Relaxed structures from a DFT study of these cases:
- a 2-atom Rh cluster on α-cristobalite SiO2(101) with 2.4 OSiMe3 and 2.4 OH per nm²
- a single Rh adatom on α-cristobalite SiO2(101) with 2.4 OSiMe3 and 2.4 OH per nm²
- a 3-atom Rh cluster on α-cristobalite SiO2(101) with 2.4 OSiMe3 and 2.4 OH per nm²
- a 4-atom Rh cluster on α-cristobalite SiO2(101) with 2.4 OSiMe3 and 2.4 OH per nm²
- a 5-atom Rh cluster on α-cristobalite SiO2(101) with 2.4 OSiMe3 and 2.4 OH per nm²
- a 6-atom Rh cluster on α-cristobalite SiO2(101) with 2.4 OSiMe3 and 2.4 OH per nm²

They can include metastable forms and reference structures, such as a clean host or a free molecule. Learned potentials proposed many of the starting structures, and made any amorphous part.

A slab (C12H48O64Rh4Si36, net moment 4 μB), relaxed in r2SCAN+rVV10 with the first 40 atoms held:
164
Lattice="12.8567 0 0 -2.0524 12.6918 0 0 0 30.6" pbc="T T F"
H 7.08 2.814 2
H 3.353 5.987 2
H -0.375 9.16 2
H 8.755 12.333 2
H 1.73 0.184 2.474
H 10.859 3.357 2.474
H 7.132 6.53 2.474
H 3.405 9.703 2.474
O 5.86 1.102 3.332
O 2.133 4.275 3.332
O 11.262 7.448 3.332
O 7.535 10.621 3.332
Si 6.589 2.542 3.355
Si 2.862 5.715 3.355
Si -0.866 8.888 3.355
Si 8.264 12.061 3.355
Si 2.254 0.294 3.843
O 9.266 0.518 3.774
Si 11.383 3.467 3.843
O 5.539 3.691 3.774
Si 7.656 6.64 3.843
O 1.812 6.864 3.774
Si 3.929 9.813 3.843
O 10.942 10.037 3.774
O 0 2.816 3.898
O 9.129 5.989 3.898
O 5.402 9.162 3.898
O 1.675 12.335 3.898
Si 5.232 0.017 4.345
O 2.383 1.84 4.29
Si 1.505 3.19 4.345
O 11.512 5.013 4.29
Si 10.634 6.363 4.345
O 7.785 8.186 4.29
Si 6.907 9.536 4.345
O 4.058 11.358 4.29
O 7.806 2.577 4.414
O 4.078 5.75 4.414
O 0.351 8.923 4.414
O 9.48 12.096 4.414
Si 9.105 1.726 4.832
Si 1.647 8.068 4.838
O 10.413 2.67 4.867
Si 5.376 4.893 4.851
O 6.683 5.843 4.865
O 2.957 9.013 4.866
Si 10.78 11.235 4.857
O -0.775 12.193 4.865
O 5.249 0.616 5.844
O 1.552 3.824 5.831
O 10.695 6.978 5.837
O 6.94 10.14 5.857
O 8.869 1.148 6.312
O 5.177 4.316 6.346
O 1.403 7.475 6.314
O 10.594 10.648 6.35
O 0.415 1.924 7.218
O 9.495 5.097 7.207
O 5.744 8.27 7.222
Si 4.759 0.228 7.337
Si 1.067 3.403 7.307
Si 10.179 6.562 7.306
Si 6.443 9.725 7.341
O 2.029 11.454 7.301
O 11.034 0.617 7.723
O 3.548 6.907 7.734
Si 9.538 1.21 7.771
O 3.694 1.333 7.834
O 7.296 3.784 7.848
O -0.066 4.431 7.831
Si 5.798 4.384 7.838
Si 2.065 7.542 7.78
O 9.077 7.626 7.802
O -0.168 10.101 7.904
Si -1.665 10.696 7.859
O 5.347 10.775 7.905
Si 12.522 0.928 8.248
O 6.029 0.272 8.334
Si 8.813 4.112 8.298
Si 5.022 7.276 8.276
O 2.178 9.051 8.342
O 9.63 2.718 8.354
O 2.287 3.466 8.354
O 5.877 5.909 8.388
O 11.403 6.574 8.362
O 7.653 9.713 8.414
Si 1.341 10.451 8.383
O -1.596 12.234 8.375
O 8.638 0.296 8.728
O 4.874 3.507 8.823
Si -0.163 5.713 8.814
O 1.154 6.643 8.759
O 10.257 9.782 8.796
Si 5.24 12.097 8.833
Si 3.549 2.579 8.852
Si 8.947 8.848 8.862
O 12.496 1.67 9.725
H 12.2 2.589 9.773
O 8.922 4.746 9.788
O 4.987 7.939 9.762
O 1.458 11.107 9.842
H 8.527 5.612 9.94
H 4.494 8.759 9.867
O 3.287 2.059 10.342
O -0.303 5.182 10.334
O 8.783 8.184 10.321
H 7.28 2.193 10.387
O 5.101 11.728 10.398
H 0.692 11.21 10.478
H -0.107 8.25 10.571
H 7.793 12.439 10.826
H 6.465 6.277 10.908
H 5.736 1.653 11.033
H 11.075 7.924 11.047
H 6.508 9.912 11.117
C 6.799 1.734 11.254
C -0.737 7.821 11.354
H 9.677 1.384 11.464
H 2.173 6.672 11.5
Si 7.557 0.084 11.638
Rh 0.219 0.463 11.569
H 0.897 3.389 11.612
H 3.911 4.789 11.607
C 9.414 0.344 11.667
Si -0.201 6.077 11.739
C 7.054 6.447 11.809
Si 8.01 8.048 11.784
Rh 9.345 11.532 11.798
Si 3.186 2.449 11.942
H 5.284 3.774 12.004
H 7.706 5.584 11.974
C 6.936 9.534 12.044
H 6.934 2.415 12.098
H 3.765 0.085 12.228
C 4.237 3.959 12.239
C 1.555 6.288 12.316
H -0.51 8.396 12.279
C 1.417 2.83 12.39
Rh 10.952 9.928 12.355
Rh -0.305 11.636 12.405
H 7.521 10.342 12.521
H 9.87 0.069 12.643
H 10.564 5.082 12.576
H 6.349 6.474 12.645
H 0.816 1.926 12.69
H 2.021 5.386 12.699
H 6.112 9.308 12.725
C 3.74 0.953 12.914
C 11.579 5.19 12.965
H 11.966 4.184 13.146
H 1.571 7.036 13.114
H 9.971 7.183 13.099
H 3.896 11.613 13.12
C 9.208 7.95 13.212
C 4.884 12.061 13.238
H 4.739 1.043 13.341
H 1.395 3.427 13.307
H 4.175 4.293 13.279
H 9.681 8.918 13.524
H 5.56 11.302 13.627
H 3.042 0.736 13.732
H 11.531 5.704 13.927
H 6.862 0.157 13.993
H 8.617 7.677 14.095

A slab (C12H48O64Rh4Si36), relaxed in r2SCAN+rVV10 with the first 40 atoms held:
164
Lattice="12.8567 0 0 -2.0524 12.6918 0 0 0 30.6" pbc="T T F"
H 7.08 2.814 2
H 3.353 5.987 2
H -0.375 9.16 2
H 8.755 12.333 2
H 1.73 0.184 2.474
H 10.859 3.357 2.474
H 7.132 6.53 2.474
H 3.405 9.703 2.474
O 5.86 1.102 3.332
O 2.133 4.275 3.332
O 11.262 7.448 3.332
O 7.535 10.621 3.332
Si 6.589 2.542 3.355
Si 2.862 5.715 3.355
Si -0.866 8.888 3.355
Si 8.264 12.061 3.355
Si 2.254 0.294 3.843
O 9.266 0.518 3.774
Si 11.383 3.467 3.843
O 5.539 3.691 3.774
Si 7.656 6.64 3.843
O 1.812 6.864 3.774
Si 3.929 9.813 3.843
O 10.942 10.037 3.774
O 0 2.816 3.898
O 9.129 5.989 3.898
O 5.402 9.162 3.898
O 1.675 12.335 3.898
Si 5.232 0.017 4.345
O 2.383 1.84 4.29
Si 1.505 3.19 4.345
O 11.512 5.013 4.29
Si 10.634 6.363 4.345
O 7.785 8.186 4.29
Si 6.907 9.536 4.345
O 4.058 11.358 4.29
O 7.806 2.577 4.414
O 4.078 5.75 4.414
O 0.351 8.923 4.414
O 9.48 12.096 4.414
Si 9.097 1.722 4.833
Si 5.377 4.892 4.848
Si 1.648 8.067 4.835
Si 10.783 11.235 4.85
O 10.411 2.665 4.869
O 6.682 5.846 4.864
O 2.955 9.015 4.866
O -0.778 12.2 4.865
O 5.274 0.639 5.838
O 10.651 6.977 5.845
O 6.963 10.159 5.838
O 1.549 3.806 5.85
O 8.806 1.137 6.304
O 5.198 4.295 6.335
O 1.413 7.453 6.303
O 10.648 10.611 6.333
O 5.881 8.219 7.209
Si 4.854 0.206 7.338
O 0.441 1.94 7.272
O 9.633 5.067 7.314
Si 6.51 9.702 7.32
O 2.129 11.431 7.252
Si 1.132 3.4 7.36
Si 10.262 6.558 7.358
O 11.046 0.571 7.507
O 3.651 6.88 7.589
Si 9.549 1.139 7.726
Si 2.168 7.499 7.725
O 7.386 3.769 7.751
Si 5.877 4.341 7.802
Si -1.574 10.673 7.822
O 3.765 1.241 7.922
O -0.062 10.125 7.872
O 5.384 10.713 7.882
O 0.041 4.426 7.963
O 9.161 7.571 7.971
Si 12.47 0.908 8.178
Si 5.099 7.226 8.223
O 6.142 0.239 8.312
Si 8.875 4.045 8.316
O 11.564 6.631 8.307
O 2.291 9.014 8.27
O 7.756 9.749 8.34
Si 1.471 10.406 8.321
O -1.567 12.236 8.3
O 9.67 2.631 8.356
O 2.398 3.407 8.359
O 5.94 5.856 8.373
O 8.743 0.19 8.737
O 4.999 3.429 8.792
O 1.314 6.618 8.759
O 10.338 9.798 8.786
Si 5.319 12.021 8.835
Si 3.657 2.532 8.887
Si -0.051 5.761 8.872
Si 9.005 8.893 8.902
O 12.266 1.411 9.717
O 4.977 7.865 9.707
O 8.896 4.591 9.843
H 4.583 8.738 9.807
O 1.684 10.951 9.833
H 11.56 2.032 9.93
H 8.543 5.465 10.027
H 1.135 11.703 10.21
O 3.475 2.07 10.415
O -0.244 5.416 10.432
H -0.122 8.501 10.4
O 8.766 8.469 10.423
O 5.14 11.563 10.359
Rh -1.748 11.985 10.632
H 7.657 1.925 10.779
H 5.924 1.621 10.938
H 11.115 8.114 10.966
C -0.691 8.103 11.25
H 4.03 4.952 11.277
H 2.351 7.008 11.278
C 6.889 1.498 11.432
H 1.003 3.607 11.388
H 6.271 9.698 11.582
Rh 0.024 10.637 11.629
Si -0.024 6.438 11.74
H 7.706 12.46 11.679
H 5.352 3.934 11.839
Si 5.225 12.405 11.801
H 5.897 8.016 11.935
Rh 1.971 0.39 11.987
Si 3.246 2.683 11.953
C 4.313 4.215 12.032
Si 8.327 8.388 12.019
H 7.732 5.995 12.096
C 1.773 6.68 12.145
H -0.585 8.788 12.131
H 0.798 2.073 12.232
C 1.423 3.001 12.193
H 9.49 6.193 12.17
C 6.54 8.851 12.214
H 6.885 2.096 12.347
H 2.235 5.779 12.545
C 8.54 6.605 12.512
H 9.487 10.499 12.53
H 2.985 11.621 12.496
C 6.963 12.339 12.475
H 11.216 4.932 12.874
H 1.852 7.461 12.909
C 3.997 11.555 12.907
H 4.271 4.702 13.009
H 4.255 10.495 12.978
H 7.186 11.408 12.995
Rh -1.764 11.526 13
H 1.251 3.502 13.149
C 9.396 9.513 13.075
H 9.168 0.466 13.184
H 4.836 1.218 13.208
C -0.913 5.68 13.194
H 10.39 9.093 13.246
C 3.781 1.477 13.279
H 6.328 9.117 13.252
H 3.249 0.476 13.395
H 8.503 6.485 13.598
H 11.413 6.437 13.776
H -0.208 5.187 13.865
H 3.982 11.963 13.92
H 8.904 9.668 14.039
H 3.608 1.968 14.243

A slab (C12H48O64Rh4Si36), relaxed in r2SCAN+rVV10 with the first 40 atoms held:
164
Lattice="12.8567 0 0 -2.0524 12.6918 0 0 0 30.6" pbc="T T F"
H 7.08 2.814 2
H 3.353 5.987 2
H -0.375 9.16 2
H 8.755 12.333 2
H 1.73 0.184 2.474
H 10.859 3.357 2.474
H 7.132 6.53 2.474
H 3.405 9.703 2.474
O 5.86 1.102 3.332
O 2.133 4.275 3.332
O 11.262 7.448 3.332
O 7.535 10.621 3.332
Si 6.589 2.542 3.355
Si 2.862 5.715 3.355
Si -0.866 8.888 3.355
Si 8.264 12.061 3.355
Si 2.254 0.294 3.843
O 9.266 0.518 3.774
Si 11.383 3.467 3.843
O 5.539 3.691 3.774
Si 7.656 6.64 3.843
O 1.812 6.864 3.774
Si 3.929 9.813 3.843
O 10.942 10.037 3.774
O 0 2.816 3.898
O 9.129 5.989 3.898
O 5.402 9.162 3.898
O 1.675 12.335 3.898
Si 5.232 0.017 4.345
O 2.383 1.84 4.29
Si 1.505 3.19 4.345
O 11.512 5.013 4.29
Si 10.634 6.363 4.345
O 7.785 8.186 4.29
Si 6.907 9.536 4.345
O 4.058 11.358 4.29
O 7.806 2.577 4.414
O 4.078 5.75 4.414
O 0.351 8.923 4.414
O 9.48 12.096 4.414
Si 9.104 1.725 4.827
Si 1.647 8.067 4.837
O 10.411 2.673 4.866
Si 5.378 4.891 4.852
O 6.681 5.848 4.865
O 2.955 9.016 4.867
Si 10.778 11.232 4.854
O -0.778 12.193 4.868
O 5.276 0.616 5.845
O 1.539 3.819 5.835
O 10.674 7.005 5.828
O 6.925 10.174 5.842
O 8.878 1.126 6.298
O 5.215 4.298 6.346
O 1.413 7.463 6.31
O 10.601 10.604 6.336
O 9.587 5.116 7.249
O 0.507 1.946 7.341
Si 1.138 3.429 7.348
Si 10.248 6.588 7.327
O 5.845 8.296 7.269
Si 4.854 0.253 7.364
Si 6.503 9.768 7.351
O 2.135 11.475 7.375
O 11.128 0.588 7.583
O 3.629 6.909 7.626
Si 9.638 1.189 7.713
Si 2.142 7.528 7.745
O 7.383 3.791 7.817
Si 5.878 4.378 7.821
O -0.079 10.071 7.786
Si -1.57 10.678 7.803
O 3.788 1.349 7.869
O 0.017 4.443 7.915
O 9.156 7.63 7.902
O 5.419 10.787 7.989
Si 5.076 7.265 8.249
O 6.153 0.317 8.325
Si 12.57 0.879 8.25
O 9.746 2.703 8.272
O 2.42 3.53 8.315
Si 8.903 4.082 8.29
O 5.951 5.91 8.35
O 11.53 6.636 8.302
O 2.273 9.04 8.297
O 7.789 9.807 8.329
O -1.496 12.21 8.298
Si 1.405 10.416 8.358
O 8.782 0.291 8.722
O 4.988 3.509 8.842
Si -0.079 5.762 8.845
O 1.273 6.644 8.772
O 10.388 9.789 8.83
Si 3.639 2.613 8.863
Si 9.01 8.912 8.878
Si 5.354 12.148 8.869
O 12.386 1.428 9.785
O 9.008 4.639 9.808
O 4.955 7.868 9.754
H 12.137 2.35 9.921
H 4.412 8.655 9.864
O 1.384 10.986 9.864
H 8.363 5.285 10.114
O 3.336 2.112 10.347
H 7.358 2.285 10.322
O -0.284 5.336 10.382
H -0.308 8.333 10.409
O 8.792 8.445 10.397
H 0.546 10.871 10.414
O 5.234 11.872 10.452
H 6.688 6.231 10.657
H 10.908 7.736 10.745
H 9.871 1.341 11.001
H 5.924 1.799 11.216
C -0.971 7.931 11.181
H 6.158 9.757 11.182
Rh 10.87 10.317 11.192
C 7.011 1.883 11.276
H 8.147 12.281 11.313
H 0.944 3.652 11.517
H 2.107 6.904 11.549
C 7.106 6.441 11.643
Rh 10.178 12.64 11.618
Si 7.785 0.235 11.653
C 9.654 0.5 11.663
H 3.944 4.768 11.761
Si -0.273 6.297 11.751
Si 7.928 8.113 11.789
Si 3.077 2.466 11.939
H 7.781 5.636 11.948
H 7.26 2.617 12.048
H -1.048 8.663 12.022
Rh -0.341 11.966 11.987
H 0.694 1.987 12.117
C 6.734 9.492 12.066
H 4.047 0.196 12.232
C 1.299 2.9 12.223
H 5.226 3.686 12.293
H 6.257 6.405 12.332
C 4.165 3.91 12.402
C 1.462 6.56 12.362
H 7.307 10.371 12.375
H 10.532 5.213 12.585
H 9.972 0.749 12.682
H 1.901 5.657 12.787
C 3.497 0.897 12.871
H 6.034 9.243 12.867
C 11.534 5.385 12.983
H 1.464 7.334 13.135
H 1.157 3.279 13.239
H 11.979 4.408 13.181
H 9.797 7.242 13.193
H 4.094 11.887 13.172
H 2.586 0.402 13.321
C 9.066 8.045 13.252
C 5.106 12.283 13.281
H 3.987 4.218 13.436
H 9.618 8.995 13.356
Rh 10.782 11.165 13.453
H 5.733 11.496 13.697
H 4.118 1.067 13.756
H 11.447 5.914 13.934
H 7.121 0.408 14.007
H 8.465 7.886 14.153

A slab (C12H48O64Rh4Si36), relaxed in r2SCAN+rVV10 with the first 40 atoms held:
164
Lattice="12.8567 0 0 -2.0524 12.6918 0 0 0 30.6" pbc="T T F"
H 7.08 2.814 2
H 3.353 5.987 2
H -0.375 9.16 2
H 8.755 12.333 2
H 1.73 0.184 2.474
H 10.859 3.357 2.474
H 7.132 6.53 2.474
H 3.405 9.703 2.474
O 5.86 1.102 3.332
O 2.133 4.275 3.332
O 11.262 7.448 3.332
O 7.535 10.621 3.332
Si 6.589 2.542 3.355
Si 2.862 5.715 3.355
Si -0.866 8.888 3.355
Si 8.264 12.061 3.355
Si 2.254 0.294 3.843
O 9.266 0.518 3.774
Si 11.383 3.467 3.843
O 5.539 3.691 3.774
Si 7.656 6.64 3.843
O 1.812 6.864 3.774
Si 3.929 9.813 3.843
O 10.942 10.037 3.774
O 0 2.816 3.898
O 9.129 5.989 3.898
O 5.402 9.162 3.898
O 1.675 12.335 3.898
Si 5.232 0.017 4.345
O 2.383 1.84 4.29
Si 1.505 3.19 4.345
O 11.512 5.013 4.29
Si 10.634 6.363 4.345
O 7.785 8.186 4.29
Si 6.907 9.536 4.345
O 4.058 11.358 4.29
O 7.806 2.577 4.414
O 4.078 5.75 4.414
O 0.351 8.923 4.414
O 9.48 12.096 4.414
Si 9.106 1.725 4.824
Si 1.649 8.071 4.835
O 10.41 2.675 4.867
Si 5.378 4.89 4.854
O 6.682 5.845 4.865
O 2.957 9.017 4.867
Si 10.777 11.234 4.858
O -0.774 12.189 4.866
O 5.27 0.643 5.831
O 10.681 6.982 5.84
O 6.904 10.161 5.848
O 1.543 3.788 5.85
O 8.878 1.105 6.283
O 1.425 7.484 6.315
O 10.576 10.642 6.349
O 5.211 4.298 6.351
O 9.562 5.094 7.24
O 2.033 11.456 7.223
Si 4.79 0.218 7.31
O 0.445 1.903 7.308
Si 1.094 3.379 7.348
Si 10.214 6.575 7.331
O 5.855 8.238 7.258
Si 6.474 9.729 7.347
O 11.081 0.553 7.673
Si 9.585 1.142 7.723
O 3.612 6.95 7.698
O 3.712 1.29 7.848
Si 5.835 4.352 7.844
Si 2.122 7.554 7.765
O -0.145 10.077 7.81
Si -1.644 10.679 7.84
O 7.344 3.769 7.865
O -0.015 4.432 7.878
O 9.122 7.627 7.867
O 5.344 10.705 7.981
O 6.052 0.225 8.309
Si 12.531 0.889 8.312
O 9.674 2.659 8.281
Si 8.879 4.063 8.273
O 11.47 6.594 8.349
Si 5.084 7.257 8.29
O 2.205 9.065 8.34
O 7.74 9.793 8.342
Si 1.355 10.442 8.293
O 2.347 3.454 8.363
O 5.887 5.865 8.408
O -1.542 12.199 8.394
O 8.684 0.222 8.67
O 1.235 6.643 8.747
O 4.932 3.443 8.824
Si -0.098 5.741 8.816
O 10.308 9.786 8.834
Si 3.587 2.543 8.866
Si 8.964 8.882 8.882
Si 5.265 12.072 8.857
O 9.025 4.773 9.74
O 12.448 1.474 9.817
H 7.257 1.968 9.843
O 5.034 7.885 9.787
O 1.417 11.059 9.791
H 4.638 8.755 9.901
H 1.078 11.946 9.944
H 11.861 2.202 10.063
O 3.34 1.975 10.34
O -0.218 5.32 10.377
O 8.674 8.363 10.366
O 5.133 11.826 10.44
H 8.581 4.346 10.501
H 0.288 8.493 10.625
H 7.917 12.235 10.645
C 7.173 1.876 10.924
H 11.456 8.106 10.98
H 6.112 1.923 11.182
H 2.537 6.486 11.16
H 6.424 10.019 11.221
H 6.447 6.209 11.344
H 7.523 2.863 11.379
C -0.38 8.042 11.362
Rh 10.691 4.699 11.537
C 9.658 0.009 11.583
Si 7.788 0.218 11.609
H 10.307 0.941 11.607
H 0.992 3.361 11.695
Si 0.133 6.294 11.739
H 8.112 5.739 11.778
Si 7.958 8.17 11.845
Si 3.077 2.026 11.976
C 7.263 6.439 12.031
H 0.63 1.696 12.107
H 4.404 4.126 12.113
C 1.966 6.217 12.053
C 6.582 9.396 12.1
Rh 9.109 2.313 12.19
H 2.257 12.575 12.217
C 1.313 2.521 12.315
H -0.323 8.654 12.266
H 5.641 8.884 12.312
H 0.512 12.317 12.28
H 2.283 5.226 12.377
H 7.945 12.101 12.427
C 3.37 0.295 12.592
C 4.267 3.245 12.747
H 2.233 6.925 12.843
H 5.256 2.818 12.928
H 6.798 10.058 12.941
C 11.895 5.502 12.995
H 10.063 7.633 12.996
H 9.765 9.375 13.034
Rh 8.828 4.614 13.088
H 6.897 6.308 13.056
C 9.291 8.394 13.12
H 4.383 11.462 13.108
C 4.937 12.398 13.212
H 1.199 2.808 13.366
H 6.3 0.475 13.566
Rh 10.936 3.428 13.596
H -0.395 4.753 13.617
H 3.41 0.267 13.684
H 9.941 2.059 13.66
H 3.884 3.591 13.711
H 11.403 6.209 13.665
H 5.696 12.271 13.985
H 8.881 8.304 14.129

A slab (C12H48O64Rh4Si36, net moment 4 μB), relaxed in PBEsol with the first 40 atoms held:
164
Lattice="12.8567 0 0 -2.0524 12.6918 0 0 0 30.6" pbc="T T F"
H 7.08 2.814 2
H 3.353 5.987 2
H -0.375 9.16 2
H 8.755 12.333 2
H 1.73 0.184 2.474
H 10.859 3.357 2.474
H 7.132 6.53 2.474
H 3.405 9.703 2.474
O 5.86 1.102 3.332
O 2.133 4.275 3.332
O 11.262 7.448 3.332
O 7.535 10.621 3.332
Si 6.589 2.542 3.355
Si 2.862 5.715 3.355
Si -0.866 8.888 3.355
Si 8.264 12.061 3.355
Si 2.254 0.294 3.843
O 9.266 0.518 3.774
Si 11.383 3.467 3.843
O 5.539 3.691 3.774
Si 7.656 6.64 3.843
O 1.812 6.864 3.774
Si 3.929 9.813 3.843
O 10.942 10.037 3.774
O 0 2.816 3.898
O 9.129 5.989 3.898
O 5.402 9.162 3.898
O 1.675 12.335 3.898
Si 5.232 0.017 4.345
O 2.383 1.84 4.29
Si 1.505 3.19 4.345
O 11.512 5.013 4.29
Si 10.634 6.363 4.345
O 7.785 8.186 4.29
Si 6.907 9.536 4.345
O 4.058 11.358 4.29
O 7.806 2.577 4.414
O 4.078 5.75 4.414
O 0.351 8.923 4.414
O 9.48 12.096 4.414
Si 9.107 1.725 4.845
O 10.421 2.67 4.884
Si 5.379 4.891 4.864
O 6.689 5.844 4.881
Si 1.649 8.067 4.851
O 2.963 9.015 4.883
Si 10.781 11.233 4.866
O -0.77 12.195 4.882
O 10.698 6.98 5.846
O 5.243 0.6 5.864
O 1.549 3.806 5.852
O 6.95 10.14 5.866
O 8.862 1.157 6.337
O 1.394 7.473 6.333
O 5.178 4.318 6.369
O 10.584 10.637 6.36
O 9.538 5.071 7.224
O 5.749 8.263 7.224
O 0.451 1.909 7.296
Si 10.203 6.55 7.326
Si 4.782 0.229 7.38
Si 1.096 3.398 7.352
Si 6.46 9.714 7.358
O 2.034 11.46 7.377
O 11.05 0.614 7.716
O 3.557 6.886 7.731
Si 9.55 1.213 7.798
Si 2.077 7.541 7.8
O 9.078 7.589 7.845
O 3.729 1.343 7.905
O 7.316 3.784 7.853
O -0.043 4.423 7.892
Si 5.817 4.395 7.863
O -0.158 10.067 7.893
Si -1.658 10.669 7.869
O 5.364 10.769 7.931
Si 12.529 0.901 8.296
Si 8.828 4.117 8.335
Si 5.025 7.278 8.295
O 6.067 0.278 8.369
O 9.642 2.714 8.417
O 2.326 3.486 8.396
O 5.902 5.921 8.423
O 11.431 6.585 8.386
O 2.21 9.05 8.372
O 7.669 9.697 8.441
Si 1.333 10.433 8.434
O -1.585 12.202 8.413
O 8.679 0.283 8.778
O 1.18 6.651 8.812
O 10.276 9.753 8.826
Si 3.584 2.597 8.923
O 4.914 3.524 8.881
Si -0.143 5.718 8.87
Si 8.958 8.822 8.904
Si 5.272 12.085 8.876
O 12.457 1.588 9.806
O 8.913 4.774 9.824
O 4.964 7.947 9.784
H 12.166 2.519 9.861
H 8.613 5.697 9.92
H 4.457 8.774 9.862
O 1.391 11.024 9.931
O 3.327 2.109 10.43
H 7.255 2.127 10.387
O -0.303 5.209 10.401
O 8.794 8.156 10.371
O 5.124 11.693 10.444
H 0.575 11.125 10.539
H 0.05 8.291 10.77
H 7.812 12.465 10.891
H 5.726 1.655 11.148
H 6.252 6.62 11.205
H 11.186 7.964 11.153
C 6.812 1.712 11.307
H 6.589 10.031 11.403
H 2.275 6.536 11.531
C -0.627 7.847 11.516
Rh 0.09 0.361 11.634
H 0.863 3.277 11.62
Si 7.555 0.057 11.703
H 9.676 1.367 11.658
C 9.413 0.305 11.78
H 7.617 5.643 11.834
Si -0.132 6.07 11.833
Si 8.126 8.1 11.903
Rh 9.247 11.406 11.905
C 7.048 6.579 11.963
H 1.531 12.539 12.019
Si 3.111 2.26 12.067
H 7.019 2.429 12.118
H 4.097 4.548 12.151
C 7.126 9.621 12.271
C 1.331 2.699 12.43
C 1.65 6.171 12.361
Rh 10.889 9.792 12.399
Rh -0.4 11.532 12.412
H -0.437 8.39 12.484
H 0.678 1.804 12.72
H 5.272 3.336 12.699
C 4.211 3.617 12.727
H 10.633 5.048 12.689
H 2.059 5.213 12.707
C 3.512 0.605 12.839
H 7.737 10.427 12.78
H 7.81 12.652 12.754
H 6.564 6.524 12.953
H 6.376 9.36 13.038
C 11.659 5.172 13.069
H 3.824 11.579 13.106
H 1.739 6.895 13.188
H 10.032 7.034 13.184
H 1.29 3.31 13.348
H 12.065 4.164 13.25
C 9.365 7.899 13.291
C 4.82 12.014 13.273
H 4.462 0.573 13.393
H 2.705 0.313 13.566
H 9.951 8.812 13.677
H 5.475 11.223 13.665
H 3.946 3.835 13.776
H 6.786 0.102 14.048
H 11.618 5.697 14.037
H 8.729 7.703 14.176
